Relaxed point defects in Ag2CdSiS4 (I-42m)

Each is one defect in a periodic cell, named by the atoms that it adds and removes. Nearby atoms may have rearranged, and its site needn't be the most stable one. Unless it was free, the lattice is the bulk crystal's, which may come from another functional.

Pt in place of one Ag atom (Ag11Cd6PtS24Si6, charge -1), loosely relaxed in r2SCAN:
48
Lattice="2.7742 -8.3226 -5.7882 -2.7742 8.3226 -5.7882 11.0968 0 0" pbc="T T T"
Cd 0.099 -0.033 -11.464
Cd 5.766 -0.021 -11.421
S 4.02 1.51 -10.284
S 9.534 1.676 -10.222
S 7.272 -1.66 -10.149
S 1.735 -1.497 -10.138
Ag 11.105 -2.854 -8.838
Ag 5.479 -2.72 -8.631
Ag 8.533 0.049 -8.607
Ag 5.52 2.8 -8.641
Ag 2.781 0.218 -8.468
Pt 9.959 3.207 -8.54
S 6.626 1.014 -7.19
S 6.724 -4.413 -7.133
S 12.295 -4.345 -7.089
S 10 -1.281 -7.081
S 1.038 1.341 -7.118
S 4.35 4.378 -7.075
S 4.202 -1.313 -6.979
S -1.315 4.776 -6.923
Cd 8.461 2.598 -6.274
Cd 8.246 -2.749 -5.903
Cd 2.776 2.72 -5.85
Si 5.564 -5.603 -5.775
Si 11.071 -5.524 -5.807
Si 5.474 -0.088 -5.786
Si 0.052 0.011 -5.792
Si 5.622 5.495 -5.768
Si 0.155 5.642 -5.685
Cd 2.717 -2.947 -5.561
S 6.891 4.185 -4.666
S 9.739 -4.362 -4.604
S 9.839 1.191 -4.581
S 6.708 -1.268 -4.495
S 4.345 1.185 -4.497
S 1.267 4.303 -4.457
S 4.293 -4.59 -4.402
S 1.225 -1.151 -4.433
Ag 10.918 -2.763 -3.056
Ag 5.384 -2.879 -2.968
Ag 8.321 -0.046 -2.962
Ag -0.062 2.703 -2.929
Ag 5.636 2.815 -2.948
Ag 2.911 -0.065 -2.79
S 1.569 1.528 -1.298
S 7.155 1.536 -1.31
S 4.194 -1.531 -1.185
S 9.542 -1.518 -1.239

Pt in place of one Ag atom (Ag11Cd6PtS24Si6, atomic moments summing to 0.8 μB), relaxed in r2SCAN:
48
Lattice="2.7742 -8.3226 -5.7882 -2.7742 8.3226 -5.7882 11.0968 0 0" pbc="T T T"
Cd 5.668 -0.068 -11.431
Cd -0.009 0.049 -11.443
S 1.552 -1.65 -10.275
S 4.002 1.476 -10.254
S 7.22 -1.631 -10.147
S 9.765 1.882 -10.091
Ag 8.564 0.088 -8.808
Ag 10.994 -2.756 -8.663
Ag 5.55 -2.823 -8.599
Ag 2.643 0.012 -8.619
Ag 5.519 2.745 -8.598
S 6.874 -4.492 -7.159
S 12.273 -4.339 -7.104
S 4.278 -1.241 -7.07
S 6.765 1.074 -7.127
S 1.068 1.264 -7.112
S -1.17 4.282 -7.148
S 4.318 4.392 -7.078
S 9.848 -1.212 -7.025
Si 5.669 -5.715 -5.89
Cd 8.33 2.672 -5.873
Cd 8.272 -2.806 -5.77
Si 5.529 -0.065 -5.797
Si 11.08 0.032 -5.773
Cd 2.747 2.724 -5.848
Si 0.016 5.502 -5.774
Si 5.575 5.508 -5.756
Si 11.156 -5.501 -5.705
Cd 2.619 -2.751 -5.731
S 4.469 -4.319 -4.79
S 9.852 -4.359 -4.457
S 4.383 1.219 -4.523
S 9.853 1.202 -4.456
S 1.227 4.313 -4.479
S 6.812 4.257 -4.538
S 6.645 -1.316 -4.449
S 1.141 -1.163 -4.434
Pt 2.855 -4.637 -3.248
Ag 2.884 -0.063 -2.954
Ag 8.311 -0.144 -2.955
Ag 5.145 -2.919 -2.879
Ag 11.042 -2.782 -2.858
Ag 5.776 2.596 -2.869
Ag 0.021 2.743 -2.862
S 1.598 1.449 -1.327
S 4.01 -1.538 -1.196
S 9.549 -1.539 -1.205
S 7.28 1.458 -1.145

Pt in place of one Ag atom (Ag11Cd6PtS24Si6, charge +2, atomic moments summing to 0.8 μB), relaxed in r2SCAN:
48
Lattice="2.7742 -8.3226 -5.7882 -2.7742 8.3226 -5.7882 11.0968 0 0" pbc="T T T"
Cd 0.009 0.023 -11.466
Cd 5.651 -0.046 -11.499
S 1.597 -1.65 -10.298
S 4.015 1.505 -10.26
S 7.195 -1.594 -10.216
S 9.748 1.841 -10.04
Ag 8.476 0.052 -8.821
Pt 0.123 3.36 -8.844
Ag 5.578 -2.846 -8.682
Ag 11.053 -2.764 -8.687
Ag 2.704 0.019 -8.624
Ag 5.56 2.77 -8.615
S 1.083 1.356 -7.222
S 6.837 -4.422 -7.112
S 12.311 -4.353 -7.116
S 4.339 -1.222 -7.147
S 9.856 -1.199 -7.09
S 6.758 1.082 -7.107
S -1.211 4.227 -7.114
S 4.327 4.44 -7.15
Si 5.676 -5.727 -5.906
Cd 2.642 -2.65 -5.95
Cd 2.849 2.772 -5.87
Si 5.525 -0.047 -5.781
Si 11.021 0.08 -5.843
Cd 8.221 2.676 -5.781
Si 0.037 5.468 -5.772
Si 5.573 5.523 -5.794
Si 11.165 -5.443 -5.694
Cd 8.308 -2.76 -5.733
S 4.287 -4.455 -4.767
S 1.188 -1.1 -4.568
S 4.359 1.206 -4.503
S 9.833 1.205 -4.476
S 1.246 4.265 -4.506
S 6.759 4.301 -4.496
S 9.907 -4.294 -4.419
S 6.585 -1.351 -4.415
Ag 4.979 -2.97 -3.029
Ag 11.182 -2.704 -2.855
Ag 2.839 -0.101 -2.925
Ag 8.288 -0.146 -2.948
Ag 0.036 2.719 -2.896
Ag 5.714 2.63 -2.822
S 4.022 -1.612 -1.26
S 1.596 1.449 -1.332
S 9.583 -1.535 -1.243
S 7.299 1.506 -1.139

Co in place of one Ag atom (Ag11Cd6CoS24Si6, charge +2, atomic moments summing to 3.5 μB), relaxed in r2SCAN:
48
Lattice="2.7742 -8.3226 -5.7882 -2.7742 8.3226 -5.7882 11.0968 0 0" pbc="T T T"
Cd 5.571 -0.008 -11.55
Cd 11.103 -0.024 -11.504
S 1.577 -1.695 -10.344
S 7.13 -1.6 -10.275
S 3.957 1.52 -10.244
S 9.623 1.656 -10.123
Ag 5.544 -2.811 -8.685
Ag 11.11 -2.834 -8.668
Ag 2.737 -0.07 -8.676
Ag 8.348 -0.028 -8.707
Co 0.003 2.771 -8.685
Ag 5.548 2.773 -8.689
S 1.115 1.29 -7.262
S -1.109 4.253 -7.263
S 4.315 -1.249 -7.074
S 9.887 -1.23 -7.114
S 6.727 1.163 -7.137
S 4.376 4.383 -7.137
S 6.691 -4.349 -6.993
S 12.347 -4.338 -7.047
Si 11.049 0.059 -5.854
Cd 2.813 2.76 -5.883
Cd 8.291 2.783 -5.883
Si 0.054 5.484 -5.855
Cd 8.306 -2.772 -5.761
Si 5.521 -0.018 -5.799
Si 5.583 5.561 -5.798
Si 5.516 -5.596 -5.721
Si 11.135 -5.507 -5.721
Cd 2.773 -2.754 -5.716
S 1.203 -1.084 -4.554
S 9.856 1.252 -4.553
S 1.247 4.291 -4.553
S 9.917 -4.302 -4.457
S 6.748 -1.179 -4.485
S 4.343 1.238 -4.517
S 6.76 4.305 -4.517
S 4.252 -4.437 -4.337
Ag 5.528 -2.754 -2.922
Ag 11.137 -2.715 -2.889
Ag 8.337 0.031 -2.895
Ag 2.767 0.057 -2.878
Ag 0.001 2.773 -2.897
Ag 5.549 2.773 -2.819
S 3.99 -1.551 -1.328
S 9.564 -1.532 -1.286
S 1.528 1.561 -1.26
S 7.185 1.57 -1.206

Co in place of one Ag atom (Ag11Cd6CoS24Si6, charge +4, atomic moments summing to 2 μB), loosely relaxed in r2SCAN:
48
Lattice="2.7742 -8.3226 -5.7882 -2.7742 8.3226 -5.7882 11.0968 0 0" pbc="T T T"
Cd 0.015 -0.028 -11.49
Cd 5.567 -0.003 -11.542
S 1.581 -1.699 -10.33
S 7.136 -1.601 -10.269
S 3.95 1.536 -10.246
S 9.637 1.656 -10.128
Ag 5.56 -2.8 -8.669
Ag 11.111 -2.833 -8.667
Ag 2.74 -0.054 -8.69
Ag 8.352 -0.02 -8.704
Co 0.003 2.772 -8.684
Ag 5.549 2.771 -8.69
S 1.122 1.299 -7.259
S -1.116 4.243 -7.258
S 12.355 -4.33 -7.06
S 4.302 -1.245 -7.076
S 9.881 -1.238 -7.118
S 6.736 1.171 -7.143
S 4.367 4.372 -7.141
S 6.699 -4.35 -6.998
Si 11.054 0.053 -5.864
Cd 2.799 2.773 -5.864
Cd 8.304 2.771 -5.863
Si 0.051 5.489 -5.865
Cd 8.309 -2.776 -5.753
Si 5.53 -0.017 -5.811
Si 5.574 5.56 -5.81
Si 5.502 -5.589 -5.735
Si 11.147 -5.514 -5.735
Cd 2.763 -2.751 -5.702
S 9.925 -4.317 -4.457
S 6.742 -1.177 -4.479
S 1.199 -1.081 -4.54
S 4.342 1.233 -4.516
S 9.868 1.227 -4.533
S 1.236 4.317 -4.531
S 6.761 4.31 -4.514
S 4.238 -4.435 -4.341
Ag 5.528 -2.764 -2.918
Ag 11.136 -2.73 -2.9
Ag 8.321 0.021 -2.881
Ag 2.766 0.058 -2.878
Ag 0.001 2.773 -2.908
Ag 5.546 2.774 -2.857
S 3.996 -1.543 -1.332
S 9.576 -1.535 -1.288
S 1.519 1.551 -1.272
S 7.175 1.572 -1.214

Co in place of one Ag atom (Ag11Cd6CoS24Si6, atomic moments summing to 1.9 μB), relaxed in r2SCAN:
48
Lattice="2.7742 -8.3226 -5.7882 -2.7742 8.3226 -5.7882 11.0968 0 0" pbc="T T T"
Cd 5.557 -0.007 -11.563
Cd 11.097 -0.008 -11.532
S 1.576 -1.656 -10.345
S 7.137 -1.585 -10.281
S 3.965 1.518 -10.236
S 9.579 1.628 -10.205
Ag 5.542 -2.779 -8.676
Ag 11.112 -2.805 -8.683
Ag 2.697 -0.053 -8.655
Ag 8.342 0.003 -8.709
Co -0.096 2.68 -8.712
Ag 5.55 2.782 -8.702
S -1.05 4.236 -7.252
S 1.097 1.322 -7.237
S 12.342 -4.333 -7.05
S 9.893 -1.215 -7.107
S 6.741 1.189 -7.101
S 4.357 4.366 -7.105
S 6.682 -4.333 -6.977
S 4.318 -1.226 -7.046
Si -0.014 0.054 -5.857
Cd 2.775 2.741 -5.878
Cd 8.347 2.82 -5.895
Si 0.049 5.502 -5.854
Si 11.125 -5.511 -5.752
Cd 8.326 -2.757 -5.768
Si 5.541 0.007 -5.784
Si 5.57 5.541 -5.797
Si 5.502 -5.587 -5.694
Cd 2.817 -2.81 -5.683
S 1.22 -1.115 -4.557
S 9.917 -4.304 -4.468
S 6.752 -1.186 -4.481
S 4.346 1.238 -4.502
S 9.871 1.238 -4.549
S 1.245 4.318 -4.534
S 6.768 4.313 -4.515
S 4.236 -4.486 -4.308
Ag 5.532 -2.796 -2.951
Ag 11.193 -2.743 -2.881
Ag 2.77 0.035 -2.886
Ag 8.344 0.023 -2.892
Ag 0.002 2.773 -2.917
Ag 5.526 2.802 -2.827
S 4.005 -1.554 -1.322
S 9.559 -1.564 -1.293
S 1.543 1.57 -1.255
S 7.151 1.583 -1.246

Co in place of one Ag atom (Ag11Cd6CoS24Si6, charge -2), loosely relaxed in r2SCAN:
48
Lattice="2.7742 -8.3226 -5.7882 -2.7742 8.3226 -5.7882 11.0968 0 0" pbc="T T T"
Cd 0.512 0.616 -10.68
S 7.108 -1.636 -10.311
S 4.021 1.564 -10.315
S 9.384 1.852 -9.939
Co 0.174 2.444 -8.867
Ag 2.745 -0.124 -8.81
Ag 11.115 -2.941 -8.712
Ag 5.441 -2.781 -8.741
Ag 8.285 -0.062 -8.743
Ag 5.565 2.848 -8.726
S -0.921 4.065 -7.398
S 1.142 1.279 -7.31
S 9.927 -1.223 -7.191
S 6.706 -4.265 -7.055
S 6.712 1.192 -7.129
S 4.321 4.373 -7.128
S 12.334 -4.368 -7.006
S 4.303 -1.212 -7.049
Cd 8.393 2.833 -6.004
Si 0.018 0.036 -5.907
Cd 2.739 2.708 -5.937
Si 0.026 5.391 -5.937
Si 5.595 5.549 -5.856
Si 5.529 -5.523 -5.77
Cd 8.273 -2.62 -5.835
Si 5.516 0.036 -5.793
Si 11.059 -5.468 -5.657
Cd 2.824 -2.838 -5.649
S 9.832 1.188 -4.608
S 1.208 4.232 -4.562
S 6.747 4.248 -4.58
S -1.24 6.531 -4.65
S 9.801 -4.144 -4.518
S 1.152 -1.2 -4.549
S 6.739 -1.107 -4.458
S 4.301 1.232 -4.502
S 4.183 -4.577 -4.322
Ag 5.499 -2.841 -3.067
Ag 2.732 -0.062 -2.917
Ag -0.071 2.674 -2.908
Ag 8.471 -0.024 -2.785
Ag 5.546 2.787 -2.833
Ag 11.143 -2.842 -2.716
S 4.009 -1.617 -1.35
S 1.596 1.564 -1.286
S 7.147 1.592 -1.227
S 9.653 -1.515 -1.147
Cd 5.564 -0.037 -0.03

Co in place of one Ag atom (Ag11Cd6CoS24Si6, charge -1, atomic moments summing to 1.3 μB), relaxed in r2SCAN:
48
Lattice="2.7742 -8.3226 -5.7882 -2.7742 8.3226 -5.7882 11.0968 0 0" pbc="T T T"
Cd 5.564 -0.009 -11.552
Cd 11.062 0.039 -11.423
S 1.558 -1.684 -10.38
S 7.148 -1.588 -10.269
S 3.948 1.521 -10.257
S 9.623 1.73 -10.127
Ag 5.538 -2.789 -8.692
Ag 11.119 -2.828 -8.688
Ag 2.695 -0.101 -8.71
Ag 8.38 0.02 -8.728
Co 0.096 2.608 -8.688
Ag 5.546 2.783 -8.737
S -1.042 4.214 -7.318
S 1.172 1.261 -7.197
S 12.36 -4.324 -7.05
S 4.329 -1.215 -7.068
S 9.911 -1.216 -7.109
S 6.745 1.191 -7.131
S 4.372 4.383 -7.126
S 6.666 -4.356 -7.004
Cd 8.364 2.827 -5.925
Si 0.03 5.487 -5.908
Cd 8.31 -2.763 -5.772
Si -0.004 0.037 -5.842
Si 5.551 0.016 -5.803
Cd 2.807 2.763 -5.846
Si 5.575 5.549 -5.801
Si 5.477 -5.59 -5.717
Si 11.145 -5.487 -5.726
Cd 2.816 -2.783 -5.679
S 9.863 1.233 -4.56
S 1.236 4.324 -4.568
S 9.918 -4.271 -4.466
S 6.753 -1.175 -4.494
S 1.211 -1.133 -4.525
S 4.366 1.238 -4.506
S 6.771 4.301 -4.537
S 4.216 -4.478 -4.343
Ag 5.528 -2.803 -2.972
Ag 8.329 0.037 -2.888
Ag 2.763 0.066 -2.888
Ag 0.008 2.78 -2.949
Ag 11.169 -2.704 -2.841
Ag 5.543 2.803 -2.819
S 4.004 -1.554 -1.346
S 9.558 -1.519 -1.264
S 1.508 1.555 -1.257
S 7.169 1.605 -1.222

Co in place of one Ag atom (Ag11Cd6CoS24Si6, charge +1, atomic moments summing to 2.8 μB), relaxed in r2SCAN:
48
Lattice="2.7742 -8.3226 -5.7882 -2.7742 8.3226 -5.7882 11.0968 0 0" pbc="T T T"
Cd 5.567 -0.013 -11.55
Cd 0.008 -0.026 -11.507
S 1.579 -1.698 -10.345
S 7.128 -1.599 -10.272
S 3.961 1.518 -10.237
S 9.631 1.672 -10.128
Ag 5.537 -2.814 -8.684
Ag 11.102 -2.837 -8.683
Ag 2.736 -0.077 -8.675
Ag 8.358 -0.025 -8.744
Co 0.002 2.772 -8.671
Ag 5.548 2.773 -8.697
S 1.111 1.281 -7.25
S -1.104 4.264 -7.249
S 4.323 -1.242 -7.062
S 9.882 -1.234 -7.114
S 6.736 1.158 -7.136
S 4.365 4.387 -7.134
S 6.686 -4.354 -6.985
S 12.353 -4.333 -7.04
Si 11.028 0.04 -5.851
Cd 2.827 2.763 -5.885
Cd 8.277 2.78 -5.886
Si 0.078 5.504 -5.851
Cd 8.309 -2.767 -5.762
Si 5.538 0.001 -5.797
Si 5.566 5.542 -5.796
Si 5.512 -5.618 -5.723
Si 11.141 -5.483 -5.721
Cd 2.771 -2.753 -5.719
S 1.199 -1.084 -4.554
S 9.854 1.258 -4.557
S 1.248 4.284 -4.556
S 6.75 -1.178 -4.484
S 4.347 1.238 -4.515
S 6.756 4.302 -4.516
S 9.912 -4.299 -4.449
S 4.246 -4.453 -4.34
Ag 5.52 -2.756 -2.957
Ag 11.136 -2.708 -2.884
Ag 8.342 0.034 -2.893
Ag 2.772 0.058 -2.894
Ag 0 2.773 -2.913
Ag 5.55 2.772 -2.807
S 3.997 -1.545 -1.328
S 9.554 -1.539 -1.273
S 1.522 1.555 -1.25
S 7.193 1.576 -1.195

Ni in place of one Ag atom (Ag11Cd6NiS24Si6, charge +1, atomic moments summing to 1.8 μB), loosely relaxed in r2SCAN:
48
Lattice="2.7742 -8.3226 -5.7882 -2.7742 8.3226 -5.7882 11.0968 0 0" pbc="T T T"
Cd 0.014 -0.032 -11.55
Cd 5.558 -0.013 -11.549
S 1.578 -1.678 -10.345
S 7.144 -1.58 -10.27
S 3.959 1.523 -10.236
S 9.612 1.661 -10.225
Ag 8.376 0.017 -8.76
Ag 5.547 -2.786 -8.672
Ag 11.095 -2.792 -8.684
Ag 2.715 -0.051 -8.67
Ni -0.076 2.682 -8.674
Ag 5.547 2.776 -8.697
S 1.148 1.323 -7.21
S -1.043 4.253 -7.244
S 12.34 -4.32 -7.065
S 4.313 -1.221 -7.068
S 9.874 -1.209 -7.112
S 6.747 1.171 -7.124
S 4.366 4.384 -7.119
S 6.662 -4.353 -6.97
Si 11.033 0.062 -5.853
Cd 8.298 2.793 -5.874
Si 11.113 -5.477 -5.768
Cd 8.316 -2.77 -5.767
Si 5.544 0.004 -5.796
Cd 2.842 2.776 -5.838
Si 0.088 5.513 -5.832
Si 5.571 5.541 -5.79
Si 5.483 -5.614 -5.7
Cd 2.785 -2.769 -5.724
S 1.195 -1.094 -4.571
S 9.916 -4.302 -4.454
S 6.746 -1.196 -4.492
S 4.357 1.227 -4.498
S 9.854 1.253 -4.54
S 1.254 4.302 -4.525
S 6.76 4.306 -4.505
S 4.194 -4.488 -4.295
Ag 5.521 -2.79 -2.966
Ag 11.172 -2.737 -2.874
Ag 2.775 0.014 -2.9
Ag 8.336 0.012 -2.895
Ag 0.002 2.771 -2.908
Ag 5.537 2.782 -2.803
S 4.012 -1.56 -1.328
S 9.562 -1.562 -1.289
S 1.54 1.553 -1.268
S 7.17 1.564 -1.223

Ni in place of one Ag atom (Ag11Cd6NiS24Si6, charge +3, atomic moments summing to 3.4 μB), relaxed in r2SCAN:
48
Lattice="2.7742 -8.3226 -5.7882 -2.7742 8.3226 -5.7882 11.0968 0 0" pbc="T T T"
Cd 0.024 -0.063 -11.525
Cd 5.554 0.004 -11.543
S 1.573 -1.694 -10.296
S 7.13 -1.6 -10.287
S 3.939 1.506 -10.218
S 9.638 1.596 -10.177
Ag 5.591 -2.817 -8.692
Ag 8.314 -0.029 -8.674
Ni -0.114 2.814 -8.717
Ag 5.554 2.774 -8.701
Ag 11.114 -2.878 -8.642
Ag 2.727 -0.109 -8.648
S 1.077 1.319 -7.319
S -1.098 4.292 -7.213
S 4.341 -1.258 -7.068
S 9.883 -1.244 -7.127
S 6.734 1.187 -7.134
S 4.374 4.355 -7.143
S 6.692 -4.355 -6.962
S 12.374 -4.348 -7.041
Si 11.062 0.068 -5.897
Cd 2.766 2.745 -5.914
Cd 8.304 2.8 -5.867
Si 5.532 -0.013 -5.799
Si 0.053 5.508 -5.821
Si 5.577 5.559 -5.815
Si 5.504 -5.603 -5.7
Si 11.148 -5.533 -5.729
Cd 2.806 -2.767 -5.697
Cd 8.318 -2.784 -5.735
S 1.237 -1.051 -4.583
S 9.869 1.24 -4.567
S 6.756 -1.161 -4.471
S 4.333 1.249 -4.531
S 1.25 4.298 -4.538
S 6.752 4.313 -4.51
S 9.956 -4.311 -4.445
S 4.233 -4.467 -4.304
Ag 5.559 -2.759 -2.889
Ag 11.19 -2.687 -2.927
Ag 2.774 0.097 -2.869
Ag 8.323 0.072 -2.893
Ag -0.011 2.767 -2.913
Ag 5.52 2.789 -2.864
S 9.561 -1.552 -1.314
S 3.983 -1.544 -1.329
S 1.519 1.562 -1.261
S 7.158 1.584 -1.213

Ni in place of one Ag atom (Ag11Cd6NiS24Si6, charge -1), relaxed in r2SCAN:
48
Lattice="2.7742 -8.3226 -5.7882 -2.7742 8.3226 -5.7882 11.0968 0 0" pbc="T T T"
Cd 11.042 0.06 -11.472
S 1.553 -1.641 -10.363
S 7.146 -1.575 -10.27
S 3.963 1.525 -10.244
S 9.684 1.743 -10.091
Ag 5.541 -2.783 -8.685
Ag 11.113 -2.8 -8.681
Ag 2.654 -0.044 -8.669
Ag 8.378 0.071 -8.736
Ni 0.003 2.774 -8.699
Ag 5.547 2.771 -8.692
S 1.037 1.342 -7.292
S -1.032 4.201 -7.296
S 4.316 -1.215 -7.064
S 9.882 -1.216 -7.112
S 6.758 1.191 -7.09
S 4.344 4.352 -7.086
S 6.703 -4.345 -7.001
S 12.328 -4.34 -7.042
Si 0.007 0.056 -5.882
Cd 2.705 2.714 -5.904
Cd 8.396 2.829 -5.907
Si -0.001 5.485 -5.885
Cd 8.332 -2.769 -5.776
Si 5.539 0.004 -5.793
Si 5.565 5.539 -5.79
Cd 2.769 8.308 -5.777
Si 5.487 -5.564 -5.691
Si 11.163 -5.539 -5.692
Cd 2.833 -2.841 -5.684
S 1.227 -1.139 -4.571
S 9.911 -4.308 -4.455
S 6.735 -1.201 -4.483
S 4.336 1.24 -4.521
S 9.884 1.217 -4.543
S 1.219 4.326 -4.543
S 6.77 4.304 -4.52
S 4.195 -4.521 -4.303
Ag 5.514 -2.852 -2.952
Ag 11.211 -2.739 -2.879
Ag 2.766 0.028 -2.895
Ag 8.336 0.009 -2.894
Ag 0.002 2.77 -2.906
Ag 5.549 2.775 -2.831
S 3.996 -1.569 -1.326
S 9.559 -1.565 -1.275
S 1.548 1.56 -1.253
S 7.17 1.567 -1.213

Ni in place of one Ag atom (Ag11Cd6NiS24Si6, atomic moments summing to 1 μB), relaxed in r2SCAN:
48
Lattice="2.7742 -8.3226 -5.7882 -2.7742 8.3226 -5.7882 11.0968 0 0" pbc="T T T"
Cd 11.07 0.048 -11.497
S 1.572 -1.652 -10.366
S 7.14 -1.584 -10.287
S 3.974 1.52 -10.266
S 9.628 1.72 -10.133
Ag 8.362 0.022 -8.751
Ag 5.544 -2.777 -8.677
Ag 11.125 -2.803 -8.689
Ag 2.691 -0.024 -8.673
Ag 5.557 2.775 -8.722
Ni 0.006 2.771 -8.601
S 1.106 1.34 -7.225
S -1.091 4.213 -7.228
S 12.339 -4.336 -7.055
S 4.306 -1.219 -7.067
S 9.897 -1.2 -7.126
S 6.741 1.176 -7.12
S 4.376 4.372 -7.118
S 6.713 -4.342 -7.016
Si 11.074 0.056 -5.858
Cd 2.798 2.762 -5.876
Cd 8.319 2.786 -5.879
Si 0.042 5.492 -5.859
Cd 8.334 -2.754 -5.792
Si 5.537 0.002 -5.801
Si 5.58 5.546 -5.799
Cd 2.782 8.301 -5.792
Si 5.517 -5.581 -5.731
Si 11.146 -5.517 -5.728
Cd 2.82 -2.821 -5.709
S 1.224 -1.12 -4.576
S 9.915 -4.293 -4.476
S 6.748 -1.194 -4.499
S 4.351 1.235 -4.511
S 9.871 1.23 -4.538
S 1.244 4.318 -4.538
S 6.769 4.315 -4.511
S 4.258 -4.497 -4.347
Ag 5.528 -2.808 -2.964
Ag 11.192 -2.741 -2.885
Ag 2.771 0.028 -2.899
Ag 8.342 0.002 -2.893
Ag 0.007 2.776 -2.915
Ag 5.56 2.775 -2.83
S 3.997 -1.577 -1.339
S 9.581 -1.552 -1.278
S 1.55 1.562 -1.271
S 7.177 1.568 -1.228

Ni in place of one Ag atom (Ag11Cd6NiS24Si6, charge +2, atomic moments summing to 2.6 μB), relaxed in r2SCAN:
48
Lattice="2.7742 -8.3226 -5.7882 -2.7742 8.3226 -5.7882 11.0968 0 0" pbc="T T T"
Cd 0.008 -0.017 -11.53
Cd 5.56 -0.009 -11.547
S 1.576 -1.676 -10.352
S 7.141 -1.587 -10.273
S 3.955 1.523 -10.237
S 9.66 1.684 -10.148
Ag 5.546 -2.795 -8.674
Ag 11.114 -2.813 -8.679
Ag 2.707 -0.045 -8.657
Ag 8.373 0.01 -8.736
Ni -0.005 2.763 -8.688
Ag 5.548 2.774 -8.683
S 1.086 1.32 -7.244
S -1.082 4.222 -7.243
S 12.342 -4.336 -7.06
S 4.306 -1.227 -7.077
S 9.886 -1.217 -7.119
S 6.733 1.164 -7.135
S 4.368 4.38 -7.131
S 6.691 -4.346 -6.989
Cd 2.802 2.764 -5.868
Cd 8.299 2.78 -5.871
Cd 8.316 -2.767 -5.759
Si 5.524 -0.009 -5.794
Si 11.043 0.055 -5.841
Si 0.061 5.486 -5.842
Si 5.58 5.554 -5.795
Si 5.511 -5.607 -5.728
Si 11.138 -5.495 -5.729
Cd 2.77 -2.764 -5.729
S 1.202 -1.101 -4.555
S 9.918 -4.303 -4.451
S 6.738 -1.188 -4.482
S 4.342 1.243 -4.515
S 9.854 1.248 -4.538
S 1.249 4.297 -4.535
S 6.764 4.304 -4.516
S 4.214 -4.473 -4.354
Ag 5.511 -2.794 -2.949
Ag 11.166 -2.743 -2.868
Ag 2.776 0.03 -2.889
Ag 8.332 0.025 -2.886
Ag 0.001 2.771 -2.902
Ag 5.551 2.777 -2.816
S 3.996 -1.568 -1.33
S 9.568 -1.552 -1.295
S 1.537 1.557 -1.276
S 7.182 1.571 -1.204

Cr in place of one Ag atom (Ag11Cd6CrS24Si6, charge +3), relaxed in r2SCAN:
48
Lattice="2.7742 -8.3226 -5.7882 -2.7742 8.3226 -5.7882 11.0968 0 0" pbc="T T T"
Cd 5.578 -0.001 -11.557
S 1.617 -1.738 -10.32
S 7.172 -1.546 -10.282
S 3.963 1.521 -10.224
S 9.743 1.733 -10.089
Ag 8.431 0.007 -8.757
Ag 5.56 -2.777 -8.695
Ag 11.116 -2.839 -8.668
Cr 0.003 2.781 -8.674
Ag 5.549 2.771 -8.675
Ag 2.718 -0.016 -8.649
S 1.046 1.372 -7.291
S -1.048 4.174 -7.284
S 6.719 1.112 -7.163
S 4.383 4.432 -7.163
S 4.277 -1.242 -7.088
S 9.889 -1.241 -7.122
S 6.655 -4.358 -6.987
S 12.383 -4.336 -7.032
Cd 8.171 2.727 -5.852
Cd 2.932 2.814 -5.856
Cd 8.297 -2.78 -5.766
Si 5.515 -0.021 -5.807
Si 10.972 0.039 -5.83
Si 0.135 5.501 -5.83
Si 5.587 5.563 -5.806
Si 5.529 -5.661 -5.742
Si 11.121 -5.445 -5.742
Cd 2.7 -2.68 -5.735
Cd -2.695 8.224 -5.736
S 9.826 1.287 -4.561
S 1.279 4.253 -4.561
S 6.706 -1.23 -4.495
S 1.164 -1.043 -4.526
S 4.35 1.222 -4.504
S 6.753 4.322 -4.503
S 9.913 -4.303 -4.436
S 4.139 -4.509 -4.306
Ag 5.45 -2.785 -2.971
Ag 11.155 -2.769 -2.858
Ag 8.319 -0.002 -2.905
Ag 2.763 0.065 -2.879
Ag -0.001 2.772 -2.925
Ag 5.549 2.773 -2.799
S 3.99 -1.541 -1.337
S 9.6 -1.539 -1.299
S 1.491 1.557 -1.245
S 7.219 1.579 -1.201

Cr in place of one Ag atom (Ag11Cd6CrS24Si6, charge -1, atomic moments summing to 1.8 μB), loosely relaxed in r2SCAN:
48
Lattice="2.7742 -8.3226 -5.7882 -2.7742 8.3226 -5.7882 11.0968 0 0" pbc="T T T"
Cd 11.089 -0.047 -11.493
S 7.114 -1.645 -10.272
S 4.081 1.309 -10.327
S 1.652 -1.547 -10.215
S 9.65 1.736 -10.242
Ag 8.321 0.106 -8.882
Ag 5.504 2.747 -8.815
Cr -0.079 3.329 -8.785
Ag 11.122 -2.672 -8.634
Ag 5.478 -2.733 -8.52
Ag 2.793 0.083 -8.419
S 0.937 1.501 -7.366
S 9.779 -1.104 -7.158
S 6.629 1.098 -7.156
S 6.786 -4.445 -7.054
S 12.321 -4.311 -7.111
S 4.42 4.311 -7.093
S -1.274 4.296 -6.958
S 4.163 -1.381 -6.859
Si 10.942 0.233 -5.943
Cd 2.715 2.738 -5.919
Si 5.655 -5.724 -5.751
Si 11.129 -5.52 -5.834
Cd 8.29 -2.737 -5.803
Si 5.455 -0.072 -5.787
Cd 8.047 2.738 -5.811
Si 5.593 5.523 -5.776
Si -0.001 5.527 -5.746
Cd 2.575 -3.098 -5.162
S 1.154 -0.831 -4.73
S 9.879 -4.327 -4.554
S 9.748 1.348 -4.563
S 6.748 -1.168 -4.468
S 4.305 1.233 -4.535
S 1.291 4.361 -4.506
S 6.732 4.355 -4.397
S 4.659 -4.569 -4.303
Ag 11.653 -2.939 -3.276
Ag 8.579 -0.141 -2.901
Ag 2.71 0.039 -2.906
Ag 0.018 2.802 -2.943
Ag 5.609 -2.716 -2.836
Ag 5.588 2.626 -2.837
S 9.681 -1.709 -1.286
S 3.903 -1.602 -1.346
S 7.251 1.466 -1.303
S 1.526 1.553 -1.253
Cd 5.632 -0.151 -0.111
